Relaxed structures from a DFT study of Al on Rh's site at the coherent twin boundary on (111) in Rh (Fm-3m)

They can include metastable forms and reference structures, such as a clean host or a free molecule. Learned potentials proposed many of the starting structures, and made any amorphous part.

A guest at one site (AlRh191), relaxed in r2SCAN:
192
Lattice="8.0634 -4.6554 0 0 9.3109 0 0 0 35.1183" pbc="T T T"
Rh 4.031 -2.328 -0.002
Rh 6.72 -2.327 -0.002
Rh 2.688 0.001 -0.001
Rh 5.377 -0.001 0.001
Rh 1.345 2.327 -0.001
Rh 4.031 2.327 -0.001
Rh 6.719 2.328 -0.002
Rh 0 4.655 -0.002
Rh 2.688 4.657 0.001
Rh 5.376 4.655 -0.002
Rh 8.062 4.654 0.001
Rh 1.344 6.983 -0.002
Rh 5.376 -3.104 2.193
Rh 1.344 -0.775 2.192
Rh 4.032 -0.775 2.192
Rh 6.721 -0.777 2.198
Rh 0.001 1.551 2.192
Rh 2.688 1.552 2.201
Rh 5.375 1.551 2.192
Rh 1.345 3.879 2.192
Rh 4.031 3.879 2.192
Rh 6.718 3.879 2.198
Rh 0 6.207 2.193
Rh 2.688 6.209 2.198
Rh 6.722 -3.876 4.392
Rh 5.371 -1.551 4.392
Rh 8.056 -1.548 4.378
Rh 1.345 0.777 4.396
Rh 4.031 0.777 4.396
Rh 6.717 0.779 4.392
Rh 2.688 3.102 4.396
Rh 5.383 3.108 4.378
Rh 1.342 5.428 4.392
Rh 4.033 5.428 4.392
Rh 0.004 7.759 4.392
Rh 2.688 7.751 4.378
Rh 4.029 -2.327 6.58
Rh 6.722 -2.326 6.58
Rh 0.002 0.001 6.578
Rh 2.688 0.006 6.59
Rh 5.374 0.001 6.578
Rh 1.349 2.325 6.59
Rh 4.026 2.325 6.59
Rh 6.717 2.33 6.58
Rh 0 4.652 6.58
Rh 2.688 4.653 6.578
Rh 5.376 4.652 6.58
Rh 1.347 6.984 6.58
Rh 5.376 -3.104 8.777
Rh 1.342 -0.763 8.777
Rh 4.034 -0.763 8.777
Rh 6.72 -0.776 8.777
Rh 0.01 1.543 8.777
Rh 5.365 1.543 8.777
Al 2.688 1.552 8.777
Rh 1.357 3.875 8.777
Rh 4.019 3.875 8.777
Rh 6.719 3.879 8.777
Rh 0 6.207 8.777
Rh 2.688 6.208 8.777
Rh 4.029 -2.327 10.974
Rh 6.722 -2.326 10.974
Rh 0.002 0.001 10.976
Rh 2.688 0.006 10.964
Rh 5.374 0.001 10.976
Rh 1.349 2.325 10.964
Rh 4.026 2.325 10.964
Rh 6.717 2.33 10.974
Rh 0 4.652 10.974
Rh 2.688 4.653 10.976
Rh 5.376 4.652 10.974
Rh 1.347 6.984 10.974
Rh 6.722 -3.876 13.163
Rh 5.371 -1.551 13.163
Rh 8.056 -1.548 13.176
Rh 1.345 0.777 13.159
Rh 4.031 0.777 13.159
Rh 6.717 0.779 13.163
Rh 2.688 3.102 13.159
Rh 5.383 3.108 13.176
Rh 1.342 5.428 13.163
Rh 4.033 5.428 13.163
Rh 0.004 7.759 13.163
Rh 2.688 7.751 13.176
Rh 5.376 -3.104 15.362
Rh 1.344 -0.775 15.363
Rh 4.032 -0.775 15.363
Rh 6.721 -0.777 15.356
Rh 0.001 1.551 15.363
Rh 2.688 1.552 15.354
Rh 5.375 1.551 15.363
Rh 1.345 3.879 15.363
Rh 4.031 3.879 15.363
Rh 6.718 3.879 15.356
Rh 0 6.207 15.362
Rh 2.688 6.209 15.356
Rh 4.031 -2.328 17.557
Rh 6.72 -2.327 17.557
Rh 2.688 0.001 17.555
Rh 5.377 -0.001 17.553
Rh 1.345 2.327 17.555
Rh 4.031 2.327 17.555
Rh 6.719 2.328 17.557
Rh 0 4.655 17.557
Rh 2.688 4.657 17.553
Rh 5.376 4.655 17.557
Rh 8.062 4.654 17.553
Rh 1.344 6.983 17.557
Rh 6.719 -3.88 19.751
Rh 2.688 -1.551 19.752
Rh 5.376 -1.552 19.751
Rh 1.345 0.776 19.753
Rh 4.031 0.776 19.753
Rh 6.72 0.776 19.751
Rh 0 3.103 19.752
Rh 2.688 3.103 19.753
Rh 5.375 3.103 19.752
Rh 1.344 5.431 19.751
Rh 4.032 5.431 19.751
Rh 0 7.759 19.751
Rh 5.376 -3.104 21.948
Rh 1.344 -0.776 21.948
Rh 4.032 -0.776 21.948
Rh 6.719 -0.776 21.947
Rh 0 1.552 21.948
Rh 2.688 1.552 21.949
Rh 5.376 1.552 21.948
Rh 1.344 3.88 21.948
Rh 4.032 3.88 21.948
Rh 6.72 3.88 21.947
Rh 0 6.207 21.948
Rh 2.688 6.207 21.947
Rh 4.032 -2.328 24.136
Rh 6.72 -2.328 24.136
Rh -0.001 0 24.136
Rh 2.688 0 24.136
Rh 5.376 0 24.136
Rh 1.344 2.328 24.136
Rh 4.031 2.328 24.136
Rh 6.719 2.328 24.136
Rh 0 4.655 24.136
Rh 2.688 4.656 24.136
Rh 5.376 4.655 24.136
Rh 1.344 6.983 24.136
Rh 6.719 -3.879 26.336
Rh 2.688 -1.552 26.336
Rh 5.375 -1.552 26.336
Rh 1.344 0.776 26.336
Rh 4.031 0.776 26.336
Rh 6.72 0.776 26.336
Rh 0 3.104 26.336
Rh 2.688 3.103 26.336
Rh 5.376 3.104 26.336
Rh 1.343 5.431 26.336
Rh 4.032 5.431 26.336
Rh 0 7.759 26.336
Rh 4.032 -2.328 28.537
Rh 6.72 -2.328 28.537
Rh -0.001 0 28.537
Rh 2.688 0 28.537
Rh 5.376 0 28.537
Rh 1.344 2.328 28.537
Rh 4.031 2.328 28.537
Rh 6.719 2.328 28.537
Rh 0 4.655 28.537
Rh 2.688 4.656 28.537
Rh 5.376 4.655 28.537
Rh 1.344 6.983 28.537
Rh 5.376 -3.104 30.725
Rh 1.344 -0.776 30.725
Rh 4.032 -0.776 30.725
Rh 6.719 -0.776 30.726
Rh 0 1.552 30.725
Rh 2.688 1.552 30.723
Rh 5.376 1.552 30.725
Rh 1.344 3.88 30.725
Rh 4.032 3.88 30.725
Rh 6.72 3.88 30.726
Rh 0 6.207 30.725
Rh 2.688 6.207 30.726
Rh 6.719 -3.88 32.922
Rh 2.688 -1.551 32.921
Rh 5.376 -1.552 32.922
Rh 1.345 0.776 32.92
Rh 4.031 0.776 32.92
Rh 6.72 0.776 32.922
Rh 0 3.103 32.921
Rh 2.688 3.103 32.92
Rh 5.375 3.103 32.921
Rh 1.344 5.431 32.922
Rh 4.032 5.431 32.922
Rh 0 7.759 32.922

A guest at one site (AlRh191), relaxed in r2SCAN:
192
Lattice="8.0634 -4.6554 0 0 9.3109 0 0 0 35.1183" pbc="T T T"
Rh 4.034 -2.329 0.004
Rh 0 0 0.002
Rh 5.376 0 -0.002
Rh 4.03 2.326 0.004
Rh 0 4.658 0.004
Rh 2.688 4.655 -0.002
Rh 5.37 -3.1 2.183
Rh 1.342 -0.775 2.195
Rh 4.028 -0.772 2.196
Rh 6.718 -0.781 2.196
Rh 0 1.549 2.195
Rh 2.694 1.555 2.183
Rh 5.381 1.553 2.196
Rh 1.345 3.875 2.196
Rh 4.035 3.883 2.196
Rh 6.722 3.881 2.195
Rh 0 6.201 2.183
Rh 2.683 6.209 2.196
Rh 6.723 -3.882 4.393
Rh 2.686 -1.551 4.395
Rh 5.373 -1.554 4.393
Rh 1.34 0.774 4.393
Rh 4.031 0.779 4.393
Rh 6.722 0.775 4.393
Rh 0 3.101 4.395
Rh 2.69 3.102 4.393
Rh 5.378 3.105 4.395
Rh 1.341 5.43 4.393
Rh 4.032 5.434 4.393
Rh 0 7.764 4.393
Rh 4.032 -2.328 6.58
Rh 6.729 -2.344 6.578
Al 0 0 6.591
Rh 2.669 0 6.578
Rh 5.376 0 6.579
Rh 1.335 2.311 6.578
Rh 4.031 2.328 6.58
Rh 6.729 2.344 6.578
Rh 0 4.656 6.58
Rh 2.688 4.655 6.579
Rh 5.394 4.656 6.578
Rh 1.334 6.999 6.578
Rh 5.375 -3.103 8.775
Rh 1.344 -0.776 8.769
Rh 4.03 -0.777 8.776
Rh 6.722 -0.776 8.776
Rh 0 1.551 8.769
Rh 2.689 1.552 8.775
Rh 5.375 1.554 8.776
Rh 1.342 3.879 8.776
Rh 4.033 3.878 8.776
Rh 6.72 3.88 8.769
Rh 0 6.206 8.775
Rh 2.688 6.209 8.776
Rh 4.031 -2.327 10.978
Rh 6.718 -2.328 10.978
Rh 0 0 10.962
Rh 2.688 0.002 10.978
Rh 5.376 0 10.977
Rh 1.346 2.327 10.978
Rh 4.032 2.328 10.978
Rh 6.721 2.326 10.978
Rh 0 4.655 10.978
Rh 2.688 4.655 10.977
Rh 5.375 4.657 10.978
Rh 1.342 6.982 10.978
Rh 6.721 -3.88 13.163
Rh 2.687 -1.551 13.166
Rh 5.376 -1.552 13.163
Rh 1.343 0.775 13.163
Rh 4.032 0.776 13.163
Rh 6.72 0.776 13.163
Rh 0 3.103 13.166
Rh 2.688 3.104 13.163
Rh 5.376 3.104 13.166
Rh 1.344 5.431 13.163
Rh 4.032 5.431 13.163
Rh 0 7.761 13.163
Rh 5.376 -3.104 15.36
Rh 1.344 -0.776 15.361
Rh 4.032 -0.776 15.36
Rh 6.719 -0.776 15.36
Rh 0 1.551 15.361
Rh 2.688 1.552 15.36
Rh 5.375 1.552 15.36
Rh 1.344 3.88 15.36
Rh 4.031 3.879 15.36
Rh 6.72 3.88 15.361
Rh 0 6.207 15.36
Rh 2.688 6.207 15.36
Rh 4.032 -2.328 17.555
Rh 6.72 -2.328 17.557
Rh 0 0 17.556
Rh 2.688 0 17.557
Rh 5.376 0 17.555
Rh 1.344 2.328 17.557
Rh 4.031 2.328 17.555
Rh 6.72 2.328 17.557
Rh 0 4.656 17.555
Rh 2.688 4.655 17.555
Rh 5.376 4.655 17.557
Rh 1.344 6.983 17.557
Rh 6.72 -3.88 19.752
Rh 2.688 -1.552 19.752
Rh 5.376 -1.552 19.751
Rh 1.344 0.776 19.752
Rh 4.032 0.776 19.751
Rh 6.719 0.776 19.751
Rh 0 3.103 19.752
Rh 2.688 3.104 19.751
Rh 5.376 3.104 19.752
Rh 1.344 5.431 19.751
Rh 4.032 5.431 19.751
Rh 0 7.759 19.752
Rh 5.376 -3.104 21.948
Rh 1.344 -0.776 21.949
Rh 4.032 -0.776 21.948
Rh 6.72 -0.776 21.948
Rh 0 1.552 21.949
Rh 2.688 1.552 21.948
Rh 5.376 1.552 21.948
Rh 1.344 3.88 21.948
Rh 4.032 3.879 21.948
Rh 6.719 3.879 21.949
Rh 0 6.207 21.948
Rh 2.688 6.207 21.948
Rh 4.032 -2.328 24.136
Rh 6.719 -2.328 24.136
Rh 0 0 24.136
Rh 2.688 0 24.136
Rh 5.376 0 24.136
Rh 1.344 2.328 24.136
Rh 4.032 2.328 24.136
Rh 6.72 2.328 24.136
Rh 0 4.655 24.136
Rh 2.688 4.655 24.136
Rh 5.376 4.656 24.136
Rh 1.344 6.983 24.136
Rh 6.72 -3.88 26.336
Rh 2.688 -1.552 26.336
Rh 5.376 -1.552 26.337
Rh 1.344 0.776 26.336
Rh 4.032 0.776 26.337
Rh 6.719 0.776 26.337
Rh 0 3.104 26.336
Rh 2.688 3.104 26.337
Rh 5.376 3.104 26.336
Rh 1.344 5.431 26.337
Rh 4.032 5.431 26.337
Rh 0 7.759 26.336
Rh 4.031 -2.327 28.538
Rh 6.719 -2.327 28.536
Rh 0 0 28.537
Rh 2.688 0 28.536
Rh 5.376 0 28.537
Rh 1.344 2.328 28.536
Rh 4.032 2.328 28.538
Rh 6.719 2.327 28.536
Rh 0 4.655 28.538
Rh 2.688 4.655 28.537
Rh 5.375 4.656 28.536
Rh 1.344 6.983 28.536
Rh 5.376 -3.104 30.725
Rh 1.343 -0.776 30.723
Rh 4.031 -0.776 30.726
Rh 6.72 -0.776 30.726
Rh 0 1.551 30.723
Rh 2.687 1.552 30.725
Rh 5.376 1.552 30.726
Rh 1.344 3.879 30.726
Rh 4.032 3.88 30.726
Rh 6.72 3.88 30.723
Rh 0 6.208 30.725
Rh 2.688 6.207 30.726
Rh 6.72 -3.88 32.922
Rh 2.689 -1.552 32.924
Rh 5.375 -1.552 32.921
Rh 1.343 0.776 32.922
Rh 4.032 0.776 32.921
Rh 6.72 0.775 32.921
Rh 0 3.105 32.924
Rh 2.688 3.103 32.921
Rh 5.374 3.103 32.924
Rh 1.343 5.431 32.921
Rh 4.032 5.432 32.921
Rh 0 7.76 32.922
Rh 6.72 -2.327 35.114
Rh 2.688 -0.001 35.114
Rh 1.343 2.328 35.114
Rh 6.719 2.328 35.114
Rh 5.375 4.654 35.114
Rh 1.345 6.983 35.114

A guest at one site (AlRh191), relaxed in r2SCAN:
192
Lattice="8.0634 -4.6554 0 0 9.3109 0 0 0 35.1183" pbc="T T T"
Rh 0.002 0.001 -0.002
Rh 2.686 0.001 -0.002
Rh 5.372 0.004 0
Rh 8.062 -0.005 0
Rh 1.344 2.325 -0.002
Rh 6.725 2.329 0
Rh 2.689 4.65 0
Rh 5.379 4.659 0
Rh 4.026 6.984 0
Rh 5.376 -3.1 2.196
Rh 1.344 -0.772 2.196
Rh 4.029 -0.774 2.197
Rh 6.716 -0.778 2.196
Rh 0.004 1.55 2.196
Rh 2.684 1.55 2.196
Rh 5.375 1.556 2.196
Rh 1.344 3.876 2.197
Rh 4.035 3.877 2.196
Rh 6.722 3.881 2.197
Rh 0.003 6.205 2.196
Rh 2.684 6.205 2.196
Rh 6.736 -3.879 4.389
Rh 5.375 -1.552 4.39
Rh 2.68 -1.538 4.389
Al 1.344 0.776 4.383
Rh 4.016 0.776 4.389
Rh 6.72 0.776 4.389
Rh 0.008 3.09 4.389
Rh 2.68 3.09 4.389
Rh 5.376 3.104 4.39
Rh 1.344 5.431 4.39
Rh 4.032 5.431 4.389
Rh 0.008 7.773 4.389
Rh 4.034 -2.325 6.574
Rh 6.721 -2.329 6.572
Rh 0.009 0.005 6.572
Rh 2.679 0.005 6.572
Rh 5.375 -0.004 6.574
Rh 1.344 2.318 6.572
Rh 4.03 2.327 6.572
Rh 6.717 2.331 6.574
Rh 0.004 4.656 6.574
Rh 2.684 4.656 6.574
Rh 5.377 4.652 6.574
Rh 1.344 6.985 6.572
Rh 1.344 -0.776 8.777
Rh 4.034 -0.777 8.79
Rh 6.723 -0.776 8.775
Rh 5.374 1.549 8.775
Rh 0 1.552 8.777
Rh 2.688 1.552 8.777
Rh 8.062 1.555 8.775
Rh 1.344 3.882 8.79
Rh 4.028 3.879 8.775
Rh 6.717 3.878 8.79
Rh 2.689 6.21 8.775
Rh 5.378 6.204 8.775
Rh 4.033 -2.327 10.977
Rh 6.719 -2.328 10.978
Rh 0 0 10.978
Rh 2.688 0 10.978
Rh 5.376 -0.001 10.977
Rh 1.344 2.327 10.978
Rh 4.032 2.328 10.978
Rh 6.718 2.328 10.977
Rh 0.001 4.657 10.977
Rh 2.687 4.657 10.977
Rh 5.375 4.654 10.977
Rh 1.344 6.983 10.978
Rh 6.72 -3.879 13.166
Rh 2.687 -1.552 13.166
Rh 5.375 -1.552 13.165
Rh 1.344 0.776 13.165
Rh 4.032 0.776 13.166
Rh 6.72 0.776 13.162
Rh 0 3.103 13.166
Rh 2.688 3.103 13.166
Rh 5.376 3.104 13.165
Rh 1.344 5.431 13.165
Rh 4.032 5.431 13.162
Rh 0 7.759 13.166
Rh 5.376 -3.104 15.362
Rh 1.344 -0.776 15.362
Rh 4.032 -0.776 15.362
Rh 6.72 -0.776 15.362
Rh 0 1.552 15.362
Rh 2.688 1.552 15.362
Rh 5.375 1.552 15.362
Rh 1.344 3.88 15.362
Rh 4.032 3.879 15.362
Rh 6.719 3.879 15.362
Rh 0 6.208 15.362
Rh 2.688 6.208 15.362
Rh 4.032 -2.328 17.557
Rh 6.72 -2.328 17.557
Rh 0 0 17.557
Rh 2.688 0 17.557
Rh 5.376 0 17.557
Rh 1.344 2.328 17.557
Rh 4.032 2.328 17.557
Rh 6.719 2.328 17.557
Rh 0 4.656 17.557
Rh 2.688 4.656 17.557
Rh 5.375 4.655 17.557
Rh 1.344 6.983 17.557
Rh 6.72 -3.88 19.752
Rh 2.688 -1.552 19.752
Rh 5.375 -1.552 19.752
Rh 1.344 0.776 19.753
Rh 4.032 0.776 19.752
Rh 6.72 0.776 19.752
Rh 0 3.104 19.752
Rh 2.688 3.104 19.752
Rh 5.376 3.104 19.752
Rh 1.344 5.431 19.752
Rh 4.032 5.431 19.752
Rh 0 7.759 19.752
Rh 5.376 -3.104 21.949
Rh 1.344 -0.776 21.949
Rh 4.032 -0.776 21.949
Rh 6.72 -0.776 21.949
Rh 0 1.552 21.949
Rh 2.688 1.552 21.949
Rh 5.376 1.552 21.949
Rh 1.344 3.88 21.949
Rh 4.032 3.879 21.949
Rh 6.719 3.879 21.949
Rh 0 6.207 21.949
Rh 2.688 6.207 21.949
Rh 4.032 -2.328 24.137
Rh 6.719 -2.328 24.136
Rh 0 0 24.136
Rh 2.688 0 24.136
Rh 5.376 0 24.137
Rh 1.344 2.328 24.136
Rh 4.032 2.328 24.136
Rh 6.719 2.328 24.137
Rh 0 4.656 24.137
Rh 2.688 4.656 24.137
Rh 5.375 4.655 24.137
Rh 1.344 6.983 24.136
Rh 6.719 -3.879 26.336
Rh 2.688 -1.552 26.336
Rh 5.375 -1.552 26.338
Rh 1.344 0.776 26.335
Rh 4.032 0.776 26.336
Rh 6.72 0.776 26.336
Rh 0 3.104 26.336
Rh 2.688 3.104 26.336
Rh 5.376 3.104 26.338
Rh 1.344 5.431 26.338
Rh 4.032 5.431 26.336
Rh 0 7.759 26.336
Rh 4.032 -2.328 28.538
Rh 6.72 -2.328 28.537
Rh 0.001 0 28.535
Rh 2.687 0 28.535
Rh 5.376 0 28.538
Rh 1.344 2.327 28.535
Rh 4.031 2.328 28.537
Rh 6.719 2.328 28.538
Rh 0 4.655 28.538
Rh 2.688 4.655 28.538
Rh 5.376 4.655 28.538
Rh 1.344 6.984 28.537
Rh 5.376 -3.103 30.724
Rh 1.344 -0.775 30.724
Rh 4.033 -0.777 30.726
Rh 6.719 -0.776 30.724
Rh 0 1.552 30.724
Rh 2.687 1.552 30.724
Rh 5.376 1.552 30.724
Rh 1.344 3.881 30.726
Rh 4.032 3.879 30.724
Rh 6.718 3.879 30.726
Rh 0 6.207 30.724
Rh 2.687 6.207 30.724
Rh 6.719 -3.88 32.918
Rh 2.689 -1.552 32.918
Rh 5.377 -1.553 32.926
Rh 1.344 0.776 32.924
Rh 4.032 0.775 32.918
Rh 6.72 0.776 32.92
Rh 0.001 3.104 32.918
Rh 2.687 3.104 32.918
Rh 5.374 3.103 32.926
Rh 1.344 5.433 32.926
Rh 4.032 5.431 32.92
Rh -0.001 7.759 32.918
Rh 6.714 -2.324 35.105
Rh 4.037 2.331 35.105
Rh 1.344 6.977 35.105

A guest at one site (AlRh191), relaxed in r2SCAN:
192
Lattice="8.0634 -4.6554 0 0 9.3109 0 0 0 35.1183" pbc="T T T"
Rh 6.72 -2.324 0
Rh 0.003 0.002 0.002
Rh 2.688 0.005 0.001
Rh 5.373 0.002 0.002
Rh 8.061 -0.002 0
Rh 1.348 2.325 0.001
Rh 4.028 2.325 0.001
Rh 6.719 2.331 0
Rh 2.688 4.652 0.002
Rh 5.378 4.653 0
Rh 1.347 6.982 0
Rh 4.029 6.982 0
Rh 5.376 -3.104 2.193
Rh 1.352 -0.762 2.193
Rh 4.024 -0.762 2.193
Rh 6.719 -0.776 2.193
Rh 0.016 1.552 2.193
Al 2.688 1.552 2.191
Rh 5.359 1.552 2.193
Rh 1.352 3.866 2.193
Rh 4.023 3.866 2.193
Rh 6.72 3.88 2.193
Rh 0 6.207 2.193
Rh 2.688 6.207 2.193
Rh 2.688 -1.549 4.385
Rh 5.378 -1.55 4.387
Rh 1.347 0.778 4.385
Rh 4.028 0.778 4.385
Rh 6.719 0.773 4.387
Rh 0.003 3.102 4.385
Rh 2.688 3.1 4.385
Rh 5.373 3.102 4.385
Rh 8.061 3.106 4.387
Rh 1.347 5.433 4.387
Rh 4.029 5.433 4.387
Rh 6.72 5.428 4.387
Rh 4.033 -2.322 6.574
Rh 6.723 -2.332 6.574
Rh 2.688 0.003 6.575
Rh 5.382 -0.004 6.588
Rh 1.347 2.326 6.575
Rh 4.029 2.326 6.575
Rh 6.716 2.324 6.574
Rh 0.005 4.654 6.574
Rh 2.688 4.663 6.588
Rh 5.37 4.654 6.574
Rh 8.057 4.652 6.588
Rh 1.342 6.988 6.574
Rh 5.376 -3.104 8.778
Rh 1.345 -0.776 8.78
Rh 4.031 -0.776 8.78
Rh 6.716 -0.774 8.772
Rh 0 1.553 8.78
Rh 2.688 1.552 8.773
Rh 5.376 1.553 8.78
Rh 1.343 3.879 8.78
Rh 4.032 3.879 8.78
Rh 6.723 3.882 8.772
Rh 0 6.207 8.778
Rh 2.688 6.203 8.772
Rh 6.719 -2.326 10.977
Rh 0 0 10.978
Rh 2.688 0 10.978
Rh 5.375 0 10.978
Rh 8.062 0 10.977
Rh 1.344 2.328 10.978
Rh 4.032 2.328 10.978
Rh 6.72 2.329 10.977
Rh 2.688 4.655 10.978
Rh 5.377 4.655 10.977
Rh 1.345 6.982 10.977
Rh 4.031 6.982 10.977
Rh 6.719 -3.88 13.165
Rh 2.688 -1.552 13.164
Rh 5.376 -1.552 13.165
Rh 1.344 0.776 13.165
Rh 4.032 0.776 13.165
Rh 6.72 0.776 13.165
Rh 0 3.104 13.164
Rh 2.688 3.104 13.165
Rh 5.376 3.104 13.164
Rh 1.344 5.431 13.165
Rh 4.032 5.431 13.165
Rh 0 7.759 13.165
Rh 5.376 -3.104 15.363
Rh 1.344 -0.776 15.362
Rh 4.032 -0.776 15.362
Rh 6.719 -0.776 15.361
Rh 0 1.552 15.362
Rh 2.688 1.552 15.361
Rh 5.376 1.552 15.362
Rh 1.344 3.879 15.362
Rh 4.032 3.879 15.362
Rh 6.72 3.88 15.361
Rh 0 6.207 15.363
Rh 2.688 6.207 15.361
Rh 4.032 -2.328 17.557
Rh 6.72 -2.328 17.557
Rh 0 0 17.557
Rh 2.688 0 17.557
Rh 5.376 0 17.557
Rh 1.344 2.328 17.557
Rh 4.032 2.328 17.557
Rh 6.719 2.328 17.557
Rh 0 4.655 17.557
Rh 2.688 4.656 17.557
Rh 5.376 4.655 17.557
Rh 1.344 6.983 17.557
Rh 6.72 -3.88 19.752
Rh 2.688 -1.552 19.752
Rh 5.376 -1.552 19.752
Rh 1.344 0.776 19.752
Rh 4.032 0.776 19.752
Rh 6.719 0.776 19.752
Rh 0 3.104 19.752
Rh 2.688 3.104 19.752
Rh 5.376 3.104 19.752
Rh 1.344 5.431 19.752
Rh 4.032 5.431 19.752
Rh 0 7.759 19.752
Rh 5.376 -3.104 21.949
Rh 1.344 -0.776 21.949
Rh 4.032 -0.776 21.949
Rh 6.719 -0.776 21.949
Rh 0 1.552 21.949
Rh 2.688 1.552 21.948
Rh 5.376 1.552 21.949
Rh 1.344 3.88 21.949
Rh 4.032 3.88 21.949
Rh 6.72 3.88 21.949
Rh 0 6.207 21.949
Rh 2.688 6.207 21.949
Rh 4.032 -2.328 24.137
Rh 6.72 -2.328 24.137
Rh 0 0 24.136
Rh 2.688 0 24.136
Rh 5.376 0 24.136
Rh 1.344 2.328 24.136
Rh 4.032 2.328 24.136
Rh 6.719 2.328 24.137
Rh 0 4.655 24.137
Rh 2.688 4.655 24.136
Rh 5.375 4.655 24.137
Rh 1.344 6.983 24.137
Rh 6.72 -3.879 26.338
Rh 2.688 -1.551 26.337
Rh 5.375 -1.552 26.338
Rh 1.344 0.776 26.335
Rh 4.031 0.776 26.335
Rh 6.72 0.776 26.338
Rh 0.001 3.103 26.337
Rh 2.688 3.103 26.335
Rh 5.375 3.103 26.337
Rh 1.344 5.431 26.338
Rh 4.032 5.431 26.338
Rh 0 7.759 26.338
Rh 4.031 -2.328 28.537
Rh 6.719 -2.327 28.537
Rh 2.688 0.001 28.537
Rh 5.377 -0.001 28.539
Rh 1.345 2.327 28.537
Rh 4.031 2.327 28.537
Rh 6.72 2.328 28.537
Rh 0 4.655 28.537
Rh 2.688 4.657 28.539
Rh 5.376 4.655 28.537
Rh 8.062 4.654 28.539
Rh 1.344 6.983 28.537
Rh 5.376 -3.104 30.724
Rh 1.343 -0.776 30.721
Rh 4.033 -0.776 30.721
Rh 6.722 -0.777 30.729
Rh 0 1.551 30.721
Rh 2.688 1.552 30.728
Rh 5.376 1.551 30.721
Rh 1.345 3.88 30.721
Rh 4.031 3.88 30.721
Rh 6.717 3.878 30.729
Rh 0 6.207 30.724
Rh 2.688 6.21 30.729
Rh 6.723 -3.876 32.923
Rh 5.37 -1.551 32.923
Rh 8.058 -1.548 32.91
Rh 1.346 0.777 32.922
Rh 4.03 0.777 32.922
Rh 6.716 0.78 32.923
Rh 2.688 3.101 32.922
Rh 5.381 3.107 32.91
Rh 1.342 5.426 32.923
Rh 4.033 5.426 32.923
Rh 0.005 7.76 32.923
Rh 2.688 7.752 32.91
